Relaxed structures from a DFT study of MoCl adsorbed on Mo(321) precovered with 16.2 Si per nm²

They can include metastable forms and reference structures, such as a clean host or a free molecule. Learned potentials proposed many of the starting structures, and made any amorphous part.

A slab (ClMo67Si18), relaxed in rev-vdW-DF2 with the first 30 atoms held:
86
Lattice="9.9571 0 0 -1.9914 11.1768 0 0 0 27.5" pbc="T T F"
Mo 0 0 6
Mo 7.966 1.863 6
Mo 5.974 3.726 6
Mo 3.983 5.588 6
Mo 1.991 7.451 6
Mo 0 9.314 6
Mo 2.987 0.532 6.841
Mo 0.996 2.395 6.841
Mo 8.961 4.258 6.841
Mo 6.97 6.121 6.841
Mo 4.978 7.983 6.841
Mo 2.987 9.846 6.841
Mo 5.974 1.065 7.683
Mo 3.983 2.927 7.683
Mo 1.991 4.79 7.683
Mo 0 6.653 7.683
Mo 7.966 8.516 7.683
Mo 5.974 10.379 7.683
Mo 8.961 1.597 8.525
Mo 6.97 3.46 8.525
Mo 4.978 5.322 8.525
Mo 2.987 7.185 8.525
Mo 0.996 9.048 8.525
Mo -0.996 10.911 8.525
Mo 3.983 0.266 9.366
Mo 1.991 2.129 9.366
Mo 0 3.992 9.366
Mo 7.966 5.854 9.366
Mo 5.974 7.717 9.366
Mo 3.983 9.58 9.366
Mo 6.973 0.805 10.181
Mo 4.979 2.659 10.177
Mo 2.983 4.521 10.182
Mo 1.002 6.386 10.245
Mo -0.993 8.241 10.207
Mo 6.973 10.11 10.186
Mo 6.027 5.046 11.049
Mo 3.995 6.92 11.029
Mo 0.032 10.625 11.039
Mo 0.056 1.312 11.056
Mo 8.004 3.186 11.054
Mo 2.016 8.778 11.054
Mo 3.008 1.831 11.909
Mo 1.012 3.716 11.927
Mo -0.977 5.557 11.933
Mo 6.996 7.429 11.869
Mo 4.995 9.305 11.866
Mo 3.013 11.171 11.889
Mo 3.964 4.255 12.621
Mo 7.979 0.514 12.653
Mo 5.98 2.397 12.677
Mo 0.01 7.969 12.729
Mo 7.948 9.817 12.715
Mo 2.015 6.089 12.774
Mo 4.996 6.627 13.443
Mo 8.983 2.869 13.526
Mo 1.013 1.003 13.586
Mo 3.043 8.52 13.58
Mo 1.054 10.369 13.569
Mo 7.031 4.737 13.684
Mo 4.001 1.607 14.435
Mo 7.976 7.242 14.357
Mo 5.946 9.006 14.417
Mo 4.052 11.048 14.385
Mo 2.066 3.398 14.46
Mo 0.039 5.295 14.534
Si 4.855 4.095 14.871
Si 8.871 0.237 14.978
Si 1.062 7.675 14.976
Si -0.888 9.674 15.025
Si 6.648 2.268 15.167
Si 3.615 7.047 15.613
Si 5.982 6.35 15.749
Si 0.382 2.07 15.939
Si 1.894 10.649 15.948
Si 8.558 3.578 15.961
Si 2.164 5.224 16.241
Si 3.901 9.305 16.318
Si 8.308 5.883 16.538
Si 7.651 8.608 16.596
Si 2.57 1.426 16.665
Si 3.71 3.433 16.929
Mo 6.331 4.187 16.87
Si 5.967 10.342 16.924
Si 0.529 6.685 17.08
Cl 6.404 3.83 19.161

A slab (ClMo67Si18), relaxed in rev-vdW-DF2 with the first 30 atoms held:
86
Lattice="9.9571 0 0 -1.9914 11.1768 0 0 0 27.5" pbc="T T F"
Mo 0 0 6
Mo 7.966 1.863 6
Mo 5.974 3.726 6
Mo 3.983 5.588 6
Mo 1.991 7.451 6
Mo 0 9.314 6
Mo 2.987 0.532 6.841
Mo 0.996 2.395 6.841
Mo 8.961 4.258 6.841
Mo 6.97 6.121 6.841
Mo 4.978 7.983 6.841
Mo 2.987 9.846 6.841
Mo 5.974 1.065 7.683
Mo 3.983 2.927 7.683
Mo 1.991 4.79 7.683
Mo 0 6.653 7.683
Mo 7.966 8.516 7.683
Mo 5.974 10.379 7.683
Mo 8.961 1.597 8.525
Mo 6.97 3.46 8.525
Mo 4.978 5.322 8.525
Mo 2.987 7.185 8.525
Mo 0.996 9.048 8.525
Mo -0.996 10.911 8.525
Mo 3.983 0.266 9.366
Mo 1.991 2.129 9.366
Mo 0 3.992 9.366
Mo 7.966 5.854 9.366
Mo 5.974 7.717 9.366
Mo 3.983 9.58 9.366
Mo 6.977 0.801 10.175
Mo 4.973 2.659 10.172
Mo 2.97 4.525 10.187
Mo 1.003 6.385 10.24
Mo -0.993 8.239 10.204
Mo 6.98 10.11 10.191
Mo 6.012 5.047 11.024
Mo 3.994 6.918 11.04
Mo 0.039 10.626 11.04
Mo 0.043 1.319 11.057
Mo 8.002 3.188 11.058
Mo 2.025 8.772 11.053
Mo 3.004 1.838 11.897
Mo 0.983 3.712 11.929
Mo -0.978 5.556 11.939
Mo 6.995 7.427 11.869
Mo 5.005 9.307 11.87
Mo 3.029 11.165 11.896
Mo 7.993 0.504 12.644
Mo 5.974 2.389 12.603
Mo 3.96 4.248 12.634
Mo 0.016 7.965 12.716
Mo 7.973 9.816 12.703
Mo 2.005 6.084 12.793
Mo 4.992 6.613 13.445
Mo 1.092 10.361 13.545
Mo 1.061 1.002 13.602
Mo 8.929 2.855 13.612
Mo 6.981 4.766 13.632
Mo 3.087 8.523 13.612
Mo 4.023 1.66 14.413
Mo 1.951 3.406 14.424
Mo 7.983 7.274 14.373
Mo 5.978 8.99 14.425
Mo 4.101 11.043 14.44
Mo -0.033 5.329 14.584
Si 8.973 0.191 14.937
Si 6.54 2.355 15.01
Si 4.823 4.179 14.957
Si 1.077 7.713 14.952
Si -0.833 9.81 15.046
Si 3.681 6.982 15.631
Si 6.05 6.337 15.779
Si 0.206 2.326 15.924
Si 1.918 10.677 15.924
Si 8.173 3.99 15.964
Si 2.138 5.238 16.159
Si 3.804 9.223 16.338
Si 2.382 1.388 16.386
Si 7.735 8.738 16.592
Mo 7.974 1.631 16.759
Si 3.587 3.402 16.827
Si 8.31 6.265 16.773
Si 5.852 10.269 16.817
Si 0.649 6.766 17.082
Cl 7.416 1.957 18.96

A slab (ClMo67Si18), relaxed in rev-vdW-DF2 with the first 30 atoms held:
86
Lattice="9.9571 0 0 -1.9914 11.1768 0 0 0 27.5" pbc="T T F"
Mo 0 0 6
Mo 7.966 1.863 6
Mo 5.974 3.726 6
Mo 3.983 5.588 6
Mo 1.991 7.451 6
Mo 0 9.314 6
Mo 2.987 0.532 6.841
Mo 0.996 2.395 6.841
Mo 8.961 4.258 6.841
Mo 6.97 6.121 6.841
Mo 4.978 7.983 6.841
Mo 2.987 9.846 6.841
Mo 5.974 1.065 7.683
Mo 3.983 2.927 7.683
Mo 1.991 4.79 7.683
Mo 0 6.653 7.683
Mo 7.966 8.516 7.683
Mo 5.974 10.379 7.683
Mo 8.961 1.597 8.525
Mo 6.97 3.46 8.525
Mo 4.978 5.322 8.525
Mo 2.987 7.185 8.525
Mo 0.996 9.048 8.525
Mo -0.996 10.911 8.525
Mo 3.983 0.266 9.366
Mo 1.991 2.129 9.366
Mo 0 3.992 9.366
Mo 7.966 5.854 9.366
Mo 5.974 7.717 9.366
Mo 3.983 9.58 9.366
Mo 6.979 0.804 10.179
Mo 4.975 2.66 10.176
Mo 2.979 4.521 10.193
Mo 1.002 6.382 10.226
Mo -0.996 8.247 10.199
Mo 6.97 10.11 10.204
Mo 7.991 3.196 11.037
Mo 6.014 5.045 11.043
Mo 4.001 6.91 11.042
Mo 2.035 8.761 11.034
Mo 0.018 10.633 11.038
Mo 0.051 1.317 11.062
Mo 3 1.836 11.916
Mo 1 3.711 11.899
Mo -0.99 5.576 11.937
Mo 7 7.433 11.91
Mo 5.006 9.301 11.876
Mo 3.027 11.162 11.863
Mo 5.977 2.393 12.644
Mo 3.985 4.243 12.643
Mo 7.972 0.529 12.666
Mo 0.023 7.95 12.677
Mo 7.973 9.818 12.731
Mo 1.996 6.075 12.784
Mo 8.975 2.911 13.512
Mo 4.982 6.596 13.469
Mo 1.098 10.352 13.457
Mo 3.016 8.478 13.599
Mo 1.04 1.012 13.707
Mo 7.006 4.79 13.657
Mo 4.056 1.601 14.428
Mo 2.026 3.44 14.402
Mo 4.064 10.924 14.415
Mo -0.014 5.274 14.527
Mo 8.06 7.42 14.468
Mo 5.863 8.924 14.459
Si 8.875 0.134 14.897
Si 6.728 2.084 15.029
Si 4.916 4.058 14.954
Si 0.985 7.667 14.961
Si -0.717 9.872 15.104
Si 3.634 6.979 15.649
Si 0.164 2.471 15.845
Si 6.023 6.404 15.795
Si 1.873 10.534 15.848
Si 8.111 3.652 15.979
Si 2.094 5.219 16.193
Si 2.376 1.338 16.267
Si 7.513 8.956 16.505
Si 3.745 9.208 16.463
Si 8.241 5.906 16.591
Si 3.598 3.351 16.813
Si 5.623 10.553 16.812
Mo 0.302 0.207 16.938
Si 0.472 6.674 17.087
Cl 0.373 0.435 19.232

A slab (ClMo67Si18), relaxed in rev-vdW-DF2 with the first 30 atoms held:
86
Lattice="9.9571 0 0 -1.9914 11.1768 0 0 0 27.5" pbc="T T F"
Mo 0 0 6
Mo 7.966 1.863 6
Mo 5.974 3.726 6
Mo 3.983 5.588 6
Mo 1.991 7.451 6
Mo 0 9.314 6
Mo 2.987 0.532 6.841
Mo 0.996 2.395 6.841
Mo 8.961 4.258 6.841
Mo 6.97 6.121 6.841
Mo 4.978 7.983 6.841
Mo 2.987 9.846 6.841
Mo 5.974 1.065 7.683
Mo 3.983 2.927 7.683
Mo 1.991 4.79 7.683
Mo 0 6.653 7.683
Mo 7.966 8.516 7.683
Mo 5.974 10.379 7.683
Mo 8.961 1.597 8.525
Mo 6.97 3.46 8.525
Mo 4.978 5.322 8.525
Mo 2.987 7.185 8.525
Mo 0.996 9.048 8.525
Mo -0.996 10.911 8.525
Mo 3.983 0.266 9.366
Mo 1.991 2.129 9.366
Mo 0 3.992 9.366
Mo 7.966 5.854 9.366
Mo 5.974 7.717 9.366
Mo 3.983 9.58 9.366
Mo 6.958 0.8 10.173
Mo 4.975 2.66 10.178
Mo 2.989 4.528 10.197
Mo 1.017 6.377 10.217
Mo -0.99 8.235 10.177
Mo 6.966 10.105 10.162
Mo 0.035 1.335 11.026
Mo 2.039 8.769 11.041
Mo 0.035 10.635 11.046
Mo 7.978 3.193 11.057
Mo 6.016 5.048 11.07
Mo 4.037 6.906 11.073
Mo 2.991 1.836 11.916
Mo 0.995 3.708 11.886
Mo -0.971 5.558 11.915
Mo 7.017 7.409 11.921
Mo 5.006 9.284 11.894
Mo 2.984 11.155 11.915
Mo 7.96 0.524 12.599
Mo 0.051 7.943 12.636
Mo 7.955 9.835 12.571
Mo 5.946 2.388 12.668
Mo 3.997 4.242 12.662
Mo 2.045 6.108 12.774
Mo 0.993 1.078 13.628
Mo 8.965 2.888 13.569
Mo 5.094 6.592 13.628
Mo 3.074 8.508 13.6
Mo 0.976 10.301 13.565
Mo 7.05 4.74 13.717
Mo 2.065 3.543 14.352
Mo 0.041 5.29 14.441
Mo 8.116 7.348 14.425
Mo 6.025 9.062 14.418
Mo 4.044 10.99 14.403
Mo 3.9 1.553 14.516
Si 8.731 0.474 14.943
Si 0.999 7.727 14.949
Si -1.312 9.932 14.898
Si 4.787 4.12 15.038
Si 6.433 2.213 15.13
Si 3.447 6.842 15.566
Si 0.382 2.518 15.891
Si 2.072 10.372 15.877
Si 2.034 0.628 16.078
Si 6.012 6.923 16.125
Si 8.146 3.287 16.191
Si 7.977 5.563 16.301
Si 4.054 9.079 16.254
Si 1.934 5.186 16.365
Si 3.337 3.126 16.712
Si 7.411 8.802 16.759
Mo -0.001 9.163 16.759
Si 5.78 10.645 16.848
Si 0.038 6.575 16.931
Cl 0.258 9.504 19.039

A slab (Mo66Si18), relaxed in rev-vdW-DF2 with the first 30 atoms held:
84
Lattice="9.9571 0 0 -1.9914 11.1768 0 0 0 27.5" pbc="T T F"
Mo 0 0 6
Mo 7.966 1.863 6
Mo 5.974 3.726 6
Mo 3.983 5.588 6
Mo 1.991 7.451 6
Mo 0 9.314 6
Mo 2.987 0.532 6.841
Mo 0.996 2.395 6.841
Mo 8.961 4.258 6.841
Mo 6.97 6.121 6.841
Mo 4.978 7.983 6.841
Mo 2.987 9.846 6.841
Mo 5.974 1.065 7.683
Mo 3.983 2.927 7.683
Mo 1.991 4.79 7.683
Mo 0 6.653 7.683
Mo 7.966 8.516 7.683
Mo 5.974 10.379 7.683
Mo 8.961 1.597 8.525
Mo 6.97 3.46 8.525
Mo 4.978 5.322 8.525
Mo 2.987 7.185 8.525
Mo 0.996 9.048 8.525
Mo -0.996 10.911 8.525
Mo 3.983 0.266 9.366
Mo 1.991 2.129 9.366
Mo 0 3.992 9.366
Mo 7.966 5.854 9.366
Mo 5.974 7.717 9.366
Mo 3.983 9.58 9.366
Mo 6.976 0.799 10.188
Mo 4.978 2.659 10.173
Mo 2.983 4.522 10.191
Mo 1.002 6.392 10.227
Mo -0.992 8.247 10.21
Mo 6.974 10.12 10.207
Mo 8.001 3.18 11.037
Mo 6.025 5.045 11.035
Mo 4.001 6.917 11.033
Mo 2.021 8.769 11.047
Mo 0.047 1.315 11.07
Mo 0.022 10.636 11.058
Mo 3.004 1.825 11.911
Mo 1.006 3.716 11.893
Mo -0.965 5.563 11.92
Mo 6.999 7.437 11.869
Mo 5 9.302 11.874
Mo 3.024 11.163 11.873
Mo 3.993 4.247 12.635
Mo 7.989 0.527 12.694
Mo 5.975 2.4 12.656
Mo 0.01 7.969 12.733
Mo 7.948 9.818 12.744
Mo 2 6.086 12.77
Mo 4.996 6.611 13.444
Mo 8.991 2.924 13.532
Mo 1.071 10.354 13.516
Mo 7.016 4.769 13.593
Mo 3.049 8.484 13.599
Mo 1.019 1.026 13.736
Mo 2.073 3.47 14.35
Mo 4.018 10.972 14.338
Mo 4.039 1.617 14.428
Mo 7.988 7.241 14.364
Mo 5.958 8.949 14.448
Mo -0.002 5.273 14.57
Si 4.966 4.034 14.934
Si 8.898 0.167 15
Si 6.856 2.067 15.01
Si 1.08 7.637 14.971
Si -0.8 9.787 15.061
Si 3.72 7.046 15.678
Si 6.03 6.248 15.766
Si 0.27 2.609 15.864
Si 1.927 10.562 15.915
Si 8.181 3.671 16.067
Si 2.204 5.232 16.165
Si 2.289 1.303 16.319
Si 3.972 9.303 16.336
Si 8.293 6.021 16.646
Si 7.765 8.634 16.557
Si 3.579 3.295 16.747
Si 6.07 10.301 16.961
Si 0.595 6.646 17.1
